Relaxed structures: Im-3m Mo(110) on P-3m1 SrMg2Sb2(10-11)

12 cells of Mo(110) on 2 of SrMg2Sb2(10-11), with [001] along [2-1-1-3]; the film is strained by +4.0% and −4.9% in the plane and +0.1% along its normal. The learned potential PET-MAD placed the film on the substrate, for up to three pairs of terminations. DFT then relaxed up to 6 Å on each side of the interface, with the rest of the substrate held and the rest of the film rigid, and the same atoms of each slab alone.

The interface (Mg28Mo72Sb28Sr14), relaxed in r2SCAN+rVV10:
142
Lattice="2.3568 8.8251 0 -9.4272 0 0 0 0 50.4" pbc="T T F"
Mg -4.714 2.51 7.162
Mg 0 2.51 7.162
Sb -7.07 3.942 7.521
Sb -2.357 3.942 7.521
Sr -4.714 6.354 7.88
Sr 0 6.354 7.88
Sb -7.071 8.712 8.038
Sb -2.357 8.712 8.038
Mg -7.07 1.259 8.924
Mg -2.356 1.259 8.924
Mg -7.068 4.345 10.373
Mg -2.354 4.345 10.373
Sb -4.714 5.801 11.166
Sb 0 5.801 11.166
Sr -7.071 8.229 11.431
Sr -2.357 8.229 11.431
Sb -7.07 1.799 11.72
Sb -2.357 1.799 11.72
Mg -4.714 3.223 12.512
Mg 0 3.223 12.512
Mg -4.714 6.258 13.998
Mg 0 6.258 13.998
Sb -7.07 7.683 14.79
Sb -2.357 7.683 14.79
Sr -7.07 1.272 15.065
Sr -2.357 1.272 15.065
Sb -4.714 3.687 15.34
Sb 0 3.687 15.34
Mg -7.07 5.111 16.131
Mg -2.357 5.111 16.131
Mg -7.07 8.147 17.617
Mg -2.357 8.147 17.617
Sb -7.07 0.746 18.409
Sb -2.357 0.746 18.409
Sr -4.714 3.161 18.684
Sr 0 3.161 18.684
Sb -7.07 5.575 18.959
Sb -2.357 5.575 18.959
Mg -4.714 7 19.75
Mg 0 7 19.75
Mg -7.07 1.21 21.236
Mg -2.357 1.21 21.236
Sb -4.714 2.634 22.028
Sb 0 2.634 22.028
Sr -7.07 5.049 22.303
Sr -2.357 5.049 22.303
Sb -4.714 7.463 22.578
Sb 0 7.463 22.578
Mg -4.714 0.063 23.369
Mg 0 0.063 23.369
Mg -4.714 3.098 24.855
Mg 0 3.098 24.855
Sb -7.07 4.522 25.647
Sb -2.357 4.522 25.647
Sr -4.721 6.924 25.942
Sr -0.004 6.934 25.923
Sb -0.008 0.522 26.135
Sb -4.723 0.523 26.178
Mg -7.085 1.942 26.917
Mg -2.358 1.938 26.985
Mg -7.083 5.075 28.509
Mg -2.407 5.057 28.452
Sb -0.056 6.565 29.244
Sr -7.028 8.676 29.342
Sr -2.419 8.801 29.447
Sb -4.717 6.309 29.731
Sb -7.272 2.316 29.767
Sb -2.229 2.212 29.874
Mg -4.762 3.478 30.016
Mg -0.058 3.975 29.986
Mo -0.186 6.253 32.144
Mo -1.764 0.388 32.32
Mo -8.629 1.144 32.322
Mo -6.065 1.858 32.294
Mo -7.833 4.02 32.334
Mo -2.73 5.513 32.299
Mo -7.102 6.991 32.328
Mo -4.552 7.732 32.293
Mo -3.58 2.529 32.358
Mo -1.045 3.286 32.4
Mo -5.298 4.865 32.376
Mo -1.983 8.436 32.465
Mo -6.512 0.384 34.512
Mo -3.95 1.097 34.524
Mo -1.383 1.819 34.512
Mo -8.258 2.577 34.483
Mo -5.696 3.312 34.505
Mo -3.152 4.049 34.497
Mo -0.599 4.787 34.492
Mo -7.488 5.528 34.471
Mo -4.922 6.27 34.501
Mo -2.356 6.969 34.474
Mo 0.207 7.705 34.478
Mo -6.691 8.455 34.476
Mo -1.774 0.354 36.709
Mo -8.655 1.105 36.72
Mo -6.105 1.849 36.723
Mo -3.546 2.569 36.725
Mo -0.989 3.308 36.718
Mo -7.865 4.051 36.709
Mo -5.32 4.785 36.719
Mo -2.763 5.51 36.716
Mo -0.21 6.246 36.707
Mo -7.082 6.988 36.72
Mo -4.526 7.729 36.71
Mo -1.975 8.452 36.73
Mo -6.493 0.366 38.953
Mo -3.94 1.102 38.953
Mo -1.387 1.837 38.953
Mo -8.261 2.573 38.953
Mo -5.708 3.308 38.953
Mo -3.155 4.043 38.953
Mo -0.601 4.779 38.953
Mo -7.475 5.514 38.953
Mo -4.922 6.25 38.953
Mo -2.369 6.985 38.953
Mo 0.184 7.721 38.953
Mo -6.69 8.456 38.953
Mo -1.781 0.365 41.189
Mo -8.655 1.101 41.189
Mo -6.102 1.836 41.189
Mo -3.549 2.572 41.189
Mo -0.996 3.307 41.189
Mo -7.87 4.043 41.189
Mo -5.316 4.778 41.189
Mo -2.763 5.513 41.189
Mo -0.21 6.249 41.189
Mo -7.084 6.984 41.189
Mo -4.531 7.72 41.189
Mo -1.978 8.455 41.189
Mo -6.498 0.364 43.304
Mo -3.945 1.1 43.304
Mo -1.392 1.835 43.304
Mo -8.266 2.571 43.304
Mo -5.712 3.306 43.304
Mo -3.159 4.041 43.304
Mo -0.606 4.777 43.304
Mo -7.48 5.512 43.304
Mo -4.927 6.248 43.304
Mo -2.374 6.983 43.304
Mo 0.18 7.718 43.304
Mo -6.694 8.454 43.304

The strained slab of Im-3m Mo(110) alone (Mo72), relaxed in r2SCAN+rVV10:
72
Lattice="2.3568 8.8251 0 -9.4272 0 0 0 0 24" pbc="T T F"
Mo -1.792 0.371 6.528
Mo -8.666 1.106 6.528
Mo -6.113 1.841 6.528
Mo -3.56 2.577 6.528
Mo -1.006 3.312 6.528
Mo -7.88 4.048 6.528
Mo -5.327 4.783 6.528
Mo -2.774 5.519 6.528
Mo -0.221 6.254 6.528
Mo -7.095 6.989 6.528
Mo -4.542 7.725 6.528
Mo -1.988 8.46 6.528
Mo -6.505 0.371 8.639
Mo -3.952 1.106 8.639
Mo -1.399 1.842 8.639
Mo -8.273 2.577 8.639
Mo -5.72 3.312 8.639
Mo -3.167 4.048 8.639
Mo -0.613 4.783 8.639
Mo -7.487 5.519 8.639
Mo -4.934 6.254 8.639
Mo -2.381 6.989 8.639
Mo 0.172 7.725 8.639
Mo -6.702 8.46 8.639
Mo -1.792 0.371 10.876
Mo -8.666 1.106 10.876
Mo -6.113 1.841 10.876
Mo -3.56 2.577 10.876
Mo -1.006 3.312 10.876
Mo -7.88 4.048 10.876
Mo -5.327 4.783 10.876
Mo -2.774 5.519 10.876
Mo -0.221 6.254 10.876
Mo -7.095 6.989 10.876
Mo -4.541 7.725 10.876
Mo -1.988 8.46 10.876
Mo -6.505 0.371 13.102
Mo -3.952 1.106 13.102
Mo -1.399 1.841 13.102
Mo -8.273 2.577 13.102
Mo -5.72 3.312 13.102
Mo -3.167 4.048 13.102
Mo -0.613 4.783 13.102
Mo -7.487 5.519 13.102
Mo -4.934 6.254 13.102
Mo -2.381 6.989 13.102
Mo 0.172 7.725 13.102
Mo -6.702 8.46 13.102
Mo -1.793 0.37 15.338
Mo -8.667 1.105 15.338
Mo -6.114 1.841 15.338
Mo -3.561 2.576 15.338
Mo -1.007 3.311 15.338
Mo -7.881 4.047 15.338
Mo -5.328 4.782 15.338
Mo -2.775 5.518 15.338
Mo -0.222 6.253 15.338
Mo -7.096 6.989 15.338
Mo -4.543 7.724 15.338
Mo -1.99 8.459 15.338
Mo -6.51 0.368 17.453
Mo -3.957 1.104 17.453
Mo -1.404 1.839 17.453
Mo -8.277 2.575 17.453
Mo -5.724 3.31 17.453
Mo -3.171 4.046 17.453
Mo -0.618 4.781 17.453
Mo -7.492 5.516 17.453
Mo -4.939 6.252 17.453
Mo -2.386 6.987 17.453
Mo 0.168 7.723 17.453
Mo -6.706 8.458 17.453
